Relaxed structures from a DFT study of these cases:
- a Si dangling bond (backed by three O) with added NH2 near the interface of SiO2 on the polar faces of 4H-SiC
- a Si dangling bond (backed by three O) near the interface of SiO2 on the polar faces of 4H-SiC

They can include metastable forms and reference structures, such as a clean host or a free molecule. Learned potentials proposed many of the starting structures, and made any amorphous part.

A periodic cell (C91H9NO63Si120), relaxed in r2SCAN:
284
Lattice="11.0972 0 0 -0.4268 11.089 0 -0.8096 0.6209 25.9901" pbc="T T T"
C 4.057 4.631 0.501
C 4.929 1.63 0.64
C 3.167 7.623 0.621
C 7.957 1.039 0.73
C 0.967 5.299 0.72
C 6.153 6.86 0.694
C 8.271 9.025 0.693
C 10.847 0.109 0.755
C 1.882 2.38 0.752
C 10.009 3.049 0.777
C 7.029 3.888 0.771
C 9.179 6.065 0.809
C 0.179 8.287 0.795
C 5.3 9.813 0.776
C 2.313 10.558 0.75
Si 3.622 2.894 1.228
Si 2.75 5.85 1.164
Si 6.592 2.172 1.342
Si 5.734 5.127 1.289
Si 7.849 7.319 1.346
Si 4.873 8.083 1.327
Si 1.891 8.816 1.336
Si 7.029 10.319 1.264
Si 1.455 0.659 1.372
Si 0.601 3.576 1.376
Si 8.734 4.315 1.384
Si -0.229 6.583 1.429
Si 9.979 9.497 1.369
Si 4.03 11.04 1.355
Si 9.629 1.363 1.487
C 2.748 5.841 3.12
C 6.591 2.149 3.23
C 3.617 2.896 3.157
C 5.725 5.109 3.19
C 7.872 7.317 3.229
C 4.875 8.07 3.211
C 1.902 8.803 3.225
C 7.031 10.31 3.185
C 4.032 11.034 3.235
C 1.465 0.666 3.253
C 9.599 1.386 3.323
C 0.616 3.607 3.255
C 8.733 4.354 3.257
C -0.224 6.57 3.282
C 9.997 9.519 3.252
Si 5.307 3.385 3.838
Si 2.338 4.123 3.816
Si 4.446 6.339 3.819
Si 1.494 7.07 3.846
Si 6.589 8.569 3.832
Si 6.168 0.427 3.856
Si 3.182 1.176 3.852
Si 0.207 1.894 3.915
Si 8.295 2.631 3.885
Si 10.442 4.842 3.887
Si 7.435 5.592 3.85
Si 9.579 7.802 3.883
Si 3.604 9.305 3.86
Si 0.616 10.024 3.875
Si 8.723 10.749 3.893
C 6.168 0.416 5.75
C 5.311 3.38 5.74
C 2.341 4.124 5.73
C 7.44 5.595 5.742
C 4.452 6.342 5.725
C 1.492 7.072 5.743
C 6.588 8.564 5.733
C 3.182 1.172 5.756
C 0.199 1.896 5.79
C 8.295 2.631 5.766
C 10.441 4.848 5.766
C 9.583 7.806 5.766
C 3.606 9.303 5.756
C 0.62 10.028 5.77
C 8.722 10.754 5.774
Si 1.48 0.668 6.401
Si 9.577 1.395 6.385
Si 6.584 2.137 6.377
Si 3.611 2.892 6.385
Si 0.638 3.628 6.38
Si 8.726 4.36 6.372
Si 5.728 5.11 6.36
Si 2.761 5.843 6.381
Si -0.218 6.577 6.37
Si 7.863 7.327 6.362
Si 4.883 8.066 6.37
Si 1.906 8.797 6.388
Si 10.009 9.531 6.397
Si 7.013 10.277 6.394
Si 4.035 11.025 6.388
C 8.73 4.359 8.25
C 5.726 5.113 8.245
C -0.213 6.583 8.247
C 7.861 7.334 8.239
C 1.478 0.672 8.291
C 9.576 1.393 8.258
C 6.581 2.129 8.26
C 3.613 2.887 8.285
C 0.644 3.63 8.259
C 2.759 5.843 8.28
C 4.886 8.065 8.266
C 1.906 8.798 8.279
C 10.01 9.537 8.281
C 7.013 10.281 8.287
C 4.034 11.022 8.287
Si 6.992 3.86 8.842
Si 9.162 6.116 8.831
Si 7.873 0.92 8.918
Si 4.882 1.654 8.942
Si 1.91 2.403 8.928
Si 10.038 3.109 8.854
Si 4.033 4.61 8.922
Si 1.053 5.348 8.914
Si 6.163 6.833 8.893
Si 3.188 7.567 8.92
Si 0.197 8.303 8.903
Si 8.295 9.048 8.906
Si 5.308 9.785 8.925
Si 2.331 10.525 8.917
Si -0.665 11.268 8.91
C 10.051 3.099 10.716
C 6.984 3.852 10.694
C 9.162 6.122 10.681
C 7.878 0.925 10.83
C 1.908 2.413 10.835
C 4.038 4.612 10.831
C 1.052 5.346 10.826
C 6.166 6.832 10.792
C 3.193 7.57 10.827
C 0.192 8.298 10.793
C 8.295 9.048 10.802
C 5.309 9.785 10.831
C 2.327 10.527 10.806
C -0.668 11.277 10.803
C 4.88 1.654 10.873
Si 8.732 4.358 11.112
Si 1.472 0.678 11.416
Si 5.771 5.095 11.402
Si -0.257 6.564 11.406
Si 7.881 7.302 11.399
Si 1.895 8.801 11.424
Si 10.013 9.546 11.403
Si 7.02 10.282 11.448
Si 9.587 1.429 11.459
Si 6.605 2.167 11.46
Si 3.602 2.905 11.511
Si 0.604 3.625 11.464
Si 2.765 5.847 11.467
Si 4.901 8.061 11.475
Si 4.021 11.001 11.485
C 8.739 4.343 12.837
C 1.478 0.68 13.274
C 5.816 5.084 13.284
C -0.284 6.537 13.31
C 7.901 7.275 13.297
C 1.875 8.799 13.296
C 10.016 9.562 13.272
C 7.021 10.283 13.338
C 9.586 1.457 13.438
C 6.62 2.179 13.394
C 0.565 3.629 13.418
C 2.784 5.862 13.376
C 4.919 8.056 13.421
C 4.019 10.983 13.407
C 3.585 2.925 13.479
Si 7.637 5.441 13.813
Si 8.356 2.883 13.895
Si 10.196 4.796 13.865
Si 4.557 6.299 13.949
Si 1.421 7.077 13.911
Si 9.597 7.819 13.859
Si 0.617 10.047 13.894
Si 8.73 10.784 13.937
Si 6.168 0.431 13.975
Si 3.165 1.149 13.973
Si 0.227 1.877 14.002
Si 5.353 3.417 13.984
Si 6.663 8.532 13.979
Si 3.552 9.218 14.036
Si 2.244 4.199 14.059
C 8.721 4.412 15.162
H 1.259 7.155 15.358
O 9.543 7.957 15.491
O 0.667 10.213 15.541
O 6.051 0.437 15.592
O 2.962 1.024 15.605
O 5.537 3.63 15.615
O 4.798 6.155 15.58
O 6.995 8.577 15.613
O 3.296 8.941 15.646
O 8.74 10.534 15.571
O 0.435 1.662 15.665
O 1.969 4.487 15.673
Si 8.496 9.024 16.141
Si 1.535 0.543 16.23
H 8.701 4.451 16.247
Si 5.189 4.906 16.559
Si 6.229 0.776 17.148
H 10.405 1.722 17.089
Si 2.4 5.122 17.113
O 2.467 6.739 17.113
Si 3.086 8.244 17.111
O 7.455 1.816 17.295
O 3.866 4.52 17.404
O 6.254 5.276 17.711
O 4.57 8.243 17.727
O 8.775 8.982 17.708
O 4.894 1.486 17.751
O 1.231 11.498 17.831
O 10.015 1.499 17.947
O 6.11 10.449 17.889
O 2.09 9.09 18.073
O 1.495 4.571 18.344
Si 8.618 2.157 18.367
O 8.773 3.777 18.487
Si 5.597 9.09 18.614
O 8.972 6.493 18.673
Si 8.407 7.995 18.93
Si 1.481 10.315 18.94
O 6.793 8.082 19.03
Si 4.553 2.225 19.158
O 2.98 2.582 19.298
Si 5.887 5.058 19.326
O 5.45 3.509 19.458
Si 8.74 5.08 19.45
O 0.065 10.016 19.649
Si 1.856 3.67 19.657
O 8.149 1.467 19.759
N 4.74 6.092 19.974
O 4.861 9.54 19.973
O 7.285 5.216 20.129
O 0.51 2.958 20.207
O 2.51 10.655 20.168
O 4.974 1.153 20.287
H 3.88 5.724 20.346
O 9.052 8.583 20.277
H 5.032 6.931 20.445
O 9.842 4.876 20.611
Si 4.064 10.754 20.663
Si 10.089 9.697 20.813
O 2.387 4.622 20.899
Si 8.65 1.169 21.261
Si -0.534 3.593 21.291
O 9.244 10.994 21.293
O 9.486 2.486 21.724
O 1.039 6.689 21.762
O -0.233 9.034 22.074
O 7.336 0.922 22.193
Si 1.613 5.232 22.199
O 4.518 10.65 22.216
O 0.376 4.202 22.511
Si 0.185 7.643 22.758
Si 5.614 11.515 23.059
O 9.955 6.803 23.201
O 2.513 5.495 23.517
O 5.208 1.561 23.82
O 1.138 7.919 24.044
O 8.824 4.463 24.096
O 4.114 3.699 24.221
O 9.759 2.033 24.311
O 5.069 5.992 24.303
O 3.931 8.184 24.261
O 6.671 8.245 24.271
O 2.383 10.118 24.328
O 8.705 10.375 24.326
O 6.158 10.652 24.3
O -0.005 11.239 24.326
O 2.614 1.587 24.362
Si 9.582 5.88 24.468
Si 3.674 5.171 24.608
Si 4.072 2.201 24.745
Si 5.315 7.513 24.817
Si 2.437 8.563 24.763
Si 7.312 9.669 24.83
Si 1.494 11.321 24.898
Si 9.627 11.626 24.881
Si 8.792 3.123 25.04
O 7.439 2.142 25.32
O -0.1 5.667 25.279
O 8.541 6.767 25.35
H 0.991 3.012 25.647
H 6.251 4.496 25.666
H -0.65 8.861 25.69
H 4.458 10.445 25.673

A periodic cell (C91H9NO63Si120, charge +1, net moment 1 μB), relaxed in r2SCAN:
284
Lattice="11.0972 0 0 -0.4268 11.089 0 -0.8096 0.6209 25.9901" pbc="T T T"
C 4.056 4.631 0.497
C 4.928 1.631 0.637
C 3.167 7.624 0.616
C 7.957 1.04 0.722
C 1.881 2.381 0.749
C 0.964 5.297 0.711
C 6.154 6.86 0.69
C 8.273 9.025 0.69
C 2.314 10.559 0.746
C 10.847 0.11 0.751
C 10.008 3.048 0.773
C 7.027 3.887 0.767
C 9.181 6.063 0.8
C 0.181 8.288 0.791
C 5.299 9.814 0.771
Si 3.621 2.896 1.223
Si 2.75 5.854 1.158
Si 6.588 2.173 1.337
Si 5.732 5.129 1.284
Si 7.847 7.324 1.342
Si 4.872 8.084 1.321
Si 1.893 8.819 1.331
Si 7.028 10.32 1.257
Si 1.454 0.66 1.367
Si 0.598 3.575 1.372
Si 8.732 4.314 1.379
Si -0.229 6.589 1.427
Si 9.978 9.5 1.365
Si 4.028 11.041 1.35
Si 9.629 1.363 1.483
C 2.747 5.841 3.116
C 6.592 2.148 3.226
C 3.617 2.895 3.154
C 5.725 5.109 3.186
C 7.874 7.316 3.225
C 4.876 8.07 3.208
C 1.903 8.804 3.222
C 9.998 9.519 3.249
C 7.032 10.309 3.181
C 4.032 11.033 3.232
C 1.466 0.667 3.25
C 9.599 1.386 3.32
C 0.616 3.607 3.252
C 8.733 4.354 3.253
C -0.224 6.569 3.278
Si 3.181 1.177 3.848
Si 5.306 3.385 3.834
Si 2.337 4.124 3.813
Si 7.434 5.593 3.847
Si 4.445 6.34 3.816
Si 1.495 7.072 3.844
Si 6.587 8.571 3.828
Si 6.167 0.427 3.853
Si 0.207 1.894 3.912
Si 8.295 2.631 3.882
Si 10.441 4.842 3.883
Si 9.578 7.805 3.881
Si 3.603 9.306 3.857
Si 0.616 10.026 3.872
Si 8.723 10.75 3.89
C 6.169 0.415 5.747
C 5.312 3.379 5.737
C 2.342 4.123 5.728
C 7.441 5.594 5.74
C 4.452 6.341 5.722
C 1.493 7.072 5.741
C 6.589 8.564 5.729
C 3.183 1.171 5.753
C 0.2 1.896 5.788
C 8.296 2.63 5.764
C 10.442 4.848 5.763
C 9.584 7.806 5.764
C 3.607 9.302 5.753
C 0.621 10.028 5.768
C 8.723 10.753 5.772
Si 1.482 0.666 6.4
Si 9.579 1.394 6.384
Si 6.586 2.135 6.375
Si 3.612 2.89 6.384
Si 0.639 3.626 6.379
Si 8.727 4.359 6.37
Si 5.729 5.108 6.358
Si 2.762 5.841 6.379
Si -0.216 6.576 6.369
Si 7.865 7.325 6.361
Si 4.884 8.064 6.368
Si 1.908 8.796 6.387
Si 10.011 9.53 6.396
Si 7.015 10.276 6.393
Si 4.037 11.024 6.388
C 8.73 4.359 8.248
C 5.726 5.113 8.243
C -0.212 6.582 8.246
C 7.861 7.334 8.237
C 1.479 0.672 8.29
C 9.576 1.393 8.257
C 6.581 2.128 8.259
C 3.613 2.887 8.284
C 0.644 3.63 8.259
C 2.759 5.843 8.278
C 4.886 8.065 8.264
C 1.907 8.798 8.278
C 10.011 9.537 8.28
C 7.014 10.281 8.285
C 4.035 11.022 8.285
Si 6.993 3.857 8.843
Si 9.164 6.115 8.832
Si 7.875 0.917 8.921
Si 4.883 1.652 8.944
Si 1.912 2.401 8.93
Si 10.04 3.107 8.856
Si 4.035 4.608 8.924
Si 1.055 5.347 8.917
Si 6.165 6.831 8.894
Si 3.191 7.565 8.921
Si 0.199 8.301 8.905
Si 8.297 9.046 8.908
Si 5.31 9.783 8.926
Si 2.333 10.523 8.919
Si -0.662 11.267 8.912
C 10.052 3.097 10.718
C 6.984 3.851 10.693
C 9.162 6.123 10.68
C 7.878 0.925 10.83
C 1.909 2.413 10.835
C 4.038 4.612 10.831
C 1.053 5.346 10.826
C 6.166 6.832 10.791
C 3.194 7.569 10.827
C 0.192 8.297 10.793
C 8.295 9.048 10.801
C 5.309 9.785 10.83
C 2.327 10.526 10.806
C -0.668 11.278 10.802
C 4.88 1.653 10.873
Si 8.728 4.361 11.115
Si 1.471 0.68 11.421
Si 5.769 5.097 11.406
Si -0.259 6.565 11.411
Si 7.88 7.304 11.403
Si 1.893 8.803 11.428
Si 10.011 9.547 11.408
Si 9.585 1.43 11.467
Si 6.604 2.168 11.466
Si 3.601 2.907 11.518
Si 0.603 3.627 11.471
Si 2.764 5.848 11.473
Si 4.9 8.063 11.48
Si 7.018 10.283 11.454
Si 4.02 11.002 11.491
C 8.744 4.338 12.838
C 1.48 0.679 13.275
C 5.819 5.082 13.284
C -0.283 6.536 13.311
C 7.903 7.272 13.298
C 1.876 8.797 13.297
C 10.017 9.561 13.274
C 7.022 10.282 13.339
C 9.587 1.455 13.44
C 6.622 2.178 13.395
C 0.567 3.627 13.419
C 2.787 5.861 13.378
C 4.922 8.054 13.422
C 4.021 10.981 13.408
C 3.586 2.925 13.48
Si 7.638 5.441 13.819
Si 8.356 2.882 13.902
Si 10.196 4.797 13.871
Si 1.421 7.077 13.918
Si 9.597 7.819 13.866
Si 0.618 10.048 13.9
Si 8.73 10.782 13.944
Si 6.168 0.43 13.982
Si 3.166 1.149 13.979
Si 0.228 1.876 14.01
Si 5.354 3.417 13.991
Si 4.559 6.298 13.956
Si 6.664 8.531 13.986
Si 3.551 9.217 14.044
Si 2.243 4.2 14.067
C 8.72 4.413 15.164
H 1.257 7.155 15.364
O 9.543 7.956 15.494
O 0.667 10.215 15.543
O 6.05 0.436 15.596
O 2.963 1.023 15.607
O 5.541 3.631 15.616
O 4.804 6.154 15.581
O 6.998 8.575 15.615
O 3.294 8.936 15.647
O 8.741 10.532 15.574
O 0.438 1.663 15.667
O 1.964 4.49 15.675
Si 1.536 0.543 16.239
H 8.698 4.453 16.25
Si 8.497 9.023 16.15
Si 5.191 4.905 16.567
H 10.412 1.732 17.106
Si 2.397 5.122 17.12
O 2.468 6.737 17.111
Si 3.087 8.243 17.119
Si 6.232 0.775 17.155
O 7.462 1.813 17.289
O 3.864 4.515 17.399
O 6.254 5.275 17.715
O 4.573 8.243 17.724
O 8.776 8.981 17.714
O 4.899 1.486 17.755
O 1.232 11.498 17.836
O 6.115 10.445 17.889
O 10.016 1.496 17.956
O 2.09 9.091 18.074
O 1.493 4.568 18.347
Si 8.617 2.158 18.369
O 8.773 3.778 18.481
Si 5.598 9.089 18.617
O 8.972 6.492 18.672
Si 8.407 7.992 18.936
Si 1.48 10.314 18.946
O 6.793 8.079 19.033
Si 4.554 2.224 19.163
O 2.98 2.578 19.297
Si 5.888 5.057 19.333
Si 8.741 5.079 19.45
O 5.448 3.509 19.462
O 0.062 10.014 19.647
Si 1.856 3.665 19.66
O 8.141 1.471 19.76
N 4.739 6.093 19.975
O 4.859 9.539 19.973
O 7.287 5.214 20.132
O 0.511 2.953 20.212
O 2.507 10.653 20.173
O 4.973 1.151 20.291
O 9.052 8.58 20.283
H 3.881 5.723 20.35
H 5.031 6.934 20.444
O 9.845 4.874 20.609
Si 4.061 10.752 20.664
Si 10.086 9.699 20.812
O 2.388 4.618 20.901
Si 8.648 1.17 21.259
Si -0.535 3.591 21.29
O 9.242 10.996 21.292
O 9.483 2.487 21.726
O 1.041 6.691 21.76
O -0.232 9.04 22.076
O 7.336 0.92 22.197
Si 1.609 5.232 22.196
O 4.516 10.645 22.218
O 0.372 4.205 22.514
Si 0.186 7.648 22.75
Si 5.613 11.511 23.055
O 9.955 6.807 23.196
O 2.508 5.496 23.518
O 5.209 1.556 23.824
O 1.135 7.92 24.044
O 8.819 4.466 24.095
O 4.117 3.699 24.22
O 9.759 2.033 24.309
O 5.071 5.99 24.302
O 3.933 8.184 24.259
O 6.677 8.24 24.271
O 2.388 10.12 24.327
O 8.707 10.372 24.324
O 6.156 10.649 24.301
O -0.005 11.237 24.323
O 2.611 1.591 24.361
Si 9.581 5.881 24.456
Si 3.673 5.172 24.599
Si 4.071 2.201 24.737
Si 5.316 7.512 24.808
Si 2.437 8.564 24.753
Si 7.313 9.668 24.822
Si 1.495 11.322 24.89
Si 9.628 11.625 24.872
Si 8.79 3.122 25.032
O 7.437 2.14 25.318
O -0.104 5.673 25.278
O 8.548 6.77 25.351
H 0.99 3.013 25.643
H 6.249 4.495 25.662
H -0.648 8.86 25.686
H 4.458 10.445 25.669

A periodic cell (C91H9NO63Si120), relaxed in r2SCAN:
284
Lattice="11.0972 0 0 -0.4268 11.089 0 -0.8096 0.6209 25.9901" pbc="T T T"
C 4.063 4.636 0.501
C 4.935 1.635 0.64
C 3.172 7.628 0.621
C 7.962 1.044 0.729
C 0.973 5.304 0.72
C 6.159 6.865 0.694
C 8.277 9.03 0.693
C 10.852 0.115 0.755
C 1.888 2.385 0.752
C 10.015 3.054 0.777
C 7.035 3.893 0.771
C 9.185 6.07 0.809
C 0.185 8.292 0.795
C 5.306 9.818 0.776
C 2.319 10.563 0.75
Si 3.628 2.899 1.228
Si 2.756 5.856 1.164
Si 6.598 2.178 1.342
Si 5.74 5.132 1.289
Si 7.855 7.324 1.346
Si 4.879 8.088 1.327
Si 1.898 8.821 1.336
Si 7.035 10.324 1.264
Si 1.461 0.664 1.372
Si 0.607 3.582 1.376
Si 8.74 4.32 1.384
Si -0.223 6.588 1.429
Si 9.985 9.502 1.369
Si 4.036 11.045 1.355
Si 9.635 1.368 1.487
C 2.754 5.846 3.12
C 6.597 2.154 3.23
C 3.623 2.901 3.157
C 5.731 5.115 3.19
C 7.878 7.322 3.229
C 4.881 8.075 3.211
C 1.908 8.808 3.225
C 7.037 10.315 3.185
C 4.038 11.039 3.235
C 1.471 0.671 3.253
C 9.605 1.391 3.323
C 0.622 3.612 3.255
C 8.739 4.359 3.257
C -0.218 6.575 3.282
C 10.003 9.524 3.252
Si 5.313 3.39 3.838
Si 2.344 4.129 3.816
Si 4.452 6.344 3.819
Si 1.5 7.075 3.846
Si 6.595 8.574 3.832
Si 6.174 0.432 3.856
Si 3.188 1.181 3.852
Si 0.213 1.899 3.915
Si 8.301 2.636 3.885
Si 10.448 4.847 3.887
Si 7.441 5.597 3.85
Si 9.585 7.808 3.883
Si 3.61 9.31 3.86
Si 0.622 10.029 3.875
Si 8.729 10.754 3.893
C 6.174 0.421 5.75
C 5.317 3.385 5.74
C 2.347 4.129 5.73
C 7.446 5.6 5.742
C 4.458 6.347 5.725
C 1.497 7.077 5.743
C 6.594 8.569 5.733
C 3.188 1.177 5.755
C 0.205 1.901 5.79
C 8.301 2.636 5.766
C 10.447 4.853 5.766
C 9.589 7.811 5.766
C 3.611 9.308 5.756
C 0.625 10.034 5.77
C 8.728 10.759 5.774
Si 1.486 0.673 6.401
Si 9.583 1.4 6.385
Si 6.59 2.142 6.377
Si 3.617 2.897 6.385
Si 0.644 3.633 6.38
Si 8.732 4.365 6.372
Si 5.734 5.115 6.36
Si 2.767 5.848 6.38
Si -0.212 6.582 6.37
Si 7.869 7.332 6.362
Si 4.889 8.071 6.37
Si 1.912 8.802 6.388
Si 10.014 9.536 6.397
Si 7.019 10.282 6.394
Si 4.041 11.03 6.388
C 8.736 4.364 8.249
C 5.732 5.118 8.245
C -0.207 6.588 8.247
C 7.867 7.339 8.239
C 1.484 0.677 8.291
C 9.582 1.398 8.258
C 6.586 2.134 8.26
C 3.619 2.892 8.285
C 0.65 3.635 8.259
C 2.764 5.848 8.28
C 4.892 8.07 8.266
C 1.912 8.803 8.279
C 10.016 9.542 8.281
C 7.019 10.286 8.286
C 4.04 11.027 8.286
Si 6.998 3.865 8.842
Si 9.167 6.121 8.831
Si 7.879 0.925 8.918
Si 4.888 1.659 8.942
Si 1.916 2.408 8.927
Si 10.044 3.114 8.854
Si 4.039 4.615 8.922
Si 1.058 5.353 8.914
Si 6.169 6.838 8.893
Si 3.194 7.572 8.92
Si 0.202 8.307 8.903
Si 8.301 9.053 8.906
Si 5.314 9.79 8.925
Si 2.337 10.53 8.917
Si -0.659 11.273 8.91
C 10.057 3.103 10.715
C 6.99 3.857 10.694
C 9.167 6.127 10.681
C 7.883 0.93 10.83
C 1.914 2.417 10.835
C 4.044 4.617 10.831
C 1.058 5.351 10.826
C 6.172 6.837 10.792
C 3.199 7.575 10.827
C 0.198 8.303 10.793
C 8.301 9.053 10.802
C 5.315 9.79 10.83
C 2.333 10.531 10.806
C -0.662 11.282 10.802
C 4.886 1.658 10.872
Si 8.738 4.362 11.112
Si 1.479 0.683 11.416
Si 5.777 5.1 11.402
Si -0.252 6.569 11.406
Si 7.887 7.307 11.399
Si 1.901 8.806 11.423
Si 10.019 9.551 11.403
Si 7.025 10.287 11.448
Si 9.593 1.434 11.459
Si 6.611 2.172 11.46
Si 3.608 2.91 11.511
Si 0.61 3.629 11.464
Si 2.771 5.852 11.467
Si 4.907 8.066 11.474
Si 4.027 11.005 11.485
C 8.745 4.348 12.837
C 1.484 0.685 13.274
C 5.822 5.089 13.284
C -0.278 6.542 13.309
C 7.907 7.28 13.297
C 1.881 8.803 13.295
C 10.022 9.567 13.272
C 7.026 10.288 13.338
C 9.592 1.462 13.438
C 6.626 2.184 13.394
C 0.571 3.633 13.418
C 2.79 5.867 13.376
C 4.925 8.061 13.421
C 4.026 10.987 13.406
C 3.591 2.93 13.479
Si 7.643 5.446 13.813
Si 8.362 2.888 13.895
Si 10.202 4.801 13.864
Si 4.563 6.303 13.949
Si 1.427 7.082 13.911
Si 9.603 7.824 13.859
Si 0.623 10.052 13.893
Si 8.736 10.788 13.937
Si 6.174 0.436 13.974
Si 3.171 1.154 13.972
Si 0.233 1.882 14.002
Si 5.359 3.422 13.984
Si 6.669 8.537 13.979
Si 3.557 9.223 14.036
Si 2.25 4.204 14.059
C 8.727 4.416 15.161
H 1.265 7.16 15.358
O 9.549 7.962 15.491
O 0.673 10.218 15.541
O 6.057 0.442 15.592
O 2.969 1.029 15.605
O 5.543 3.635 15.614
O 4.804 6.16 15.58
O 7.002 8.582 15.613
O 3.302 8.945 15.645
O 8.746 10.539 15.571
O 0.441 1.667 15.665
O 1.976 4.493 15.673
Si 8.502 9.028 16.141
Si 1.541 0.548 16.23
H 8.707 4.456 16.247
Si 5.196 4.911 16.559
Si 6.236 0.781 17.148
H 10.411 1.725 17.089
Si 2.406 5.127 17.113
O 2.474 6.743 17.113
Si 3.092 8.249 17.111
O 7.462 1.821 17.294
O 3.873 4.524 17.404
O 6.26 5.281 17.71
O 4.576 8.249 17.726
O 8.782 8.987 17.708
O 4.902 1.492 17.751
O 1.238 11.503 17.831
O 10.021 1.502 17.947
O 6.117 10.454 17.889
O 2.096 9.095 18.073
O 1.502 4.576 18.344
Si 8.624 2.162 18.367
O 8.78 3.781 18.486
Si 5.604 9.095 18.614
O 8.979 6.498 18.672
Si 8.413 7.999 18.929
Si 1.488 10.32 18.94
O 6.8 8.086 19.03
Si 4.56 2.23 19.158
O 2.987 2.586 19.298
Si 5.894 5.063 19.325
Si 8.747 5.085 19.449
O 5.456 3.514 19.459
O 0.072 10.021 19.649
Si 1.863 3.675 19.657
O 8.155 1.473 19.759
N 4.748 6.1 19.973
O 4.869 9.545 19.974
O 7.292 5.221 20.128
O 0.518 2.963 20.208
O 2.517 10.66 20.167
O 4.981 1.158 20.286
O 9.059 8.587 20.276
H 3.891 5.728 20.35
H 5.046 6.93 20.456
O 9.849 4.88 20.611
Si 4.071 10.759 20.663
Si -1.002 9.702 20.812
O 2.394 4.626 20.899
Si 8.656 1.174 21.26
Si -0.527 3.597 21.29
O 9.25 10.999 21.292
O 9.493 2.491 21.723
O 1.046 6.694 21.762
O -0.227 9.039 22.074
O 7.342 0.927 22.194
Si 1.619 5.237 22.199
O 4.524 10.655 22.216
O 0.383 4.207 22.511
Si 0.191 7.648 22.757
Si 5.621 11.52 23.059
O 9.961 6.808 23.201
O 2.519 5.5 23.517
O 5.214 1.566 23.821
O 1.144 7.924 24.045
O 8.829 4.468 24.096
O 4.12 3.704 24.221
O 9.765 2.038 24.311
O 5.075 5.997 24.303
O 3.937 8.188 24.261
O 6.676 8.25 24.271
O 2.389 10.123 24.328
O 8.711 10.38 24.326
O 6.164 10.658 24.3
O 0.001 11.244 24.326
O 2.62 1.592 24.362
Si 9.588 5.885 24.468
Si 3.68 5.176 24.608
Si 4.078 2.207 24.745
Si 5.321 7.518 24.817
Si 2.443 8.568 24.762
Si 7.318 9.674 24.83
Si 1.5 11.326 24.898
Si 9.634 11.632 24.881
Si 8.798 3.128 25.04
O 7.444 2.147 25.32
O -0.094 5.672 25.279
O 8.547 6.772 25.35
H 0.997 3.017 25.647
H 6.257 4.501 25.666
H -0.644 8.866 25.69
H 4.464 10.45 25.673
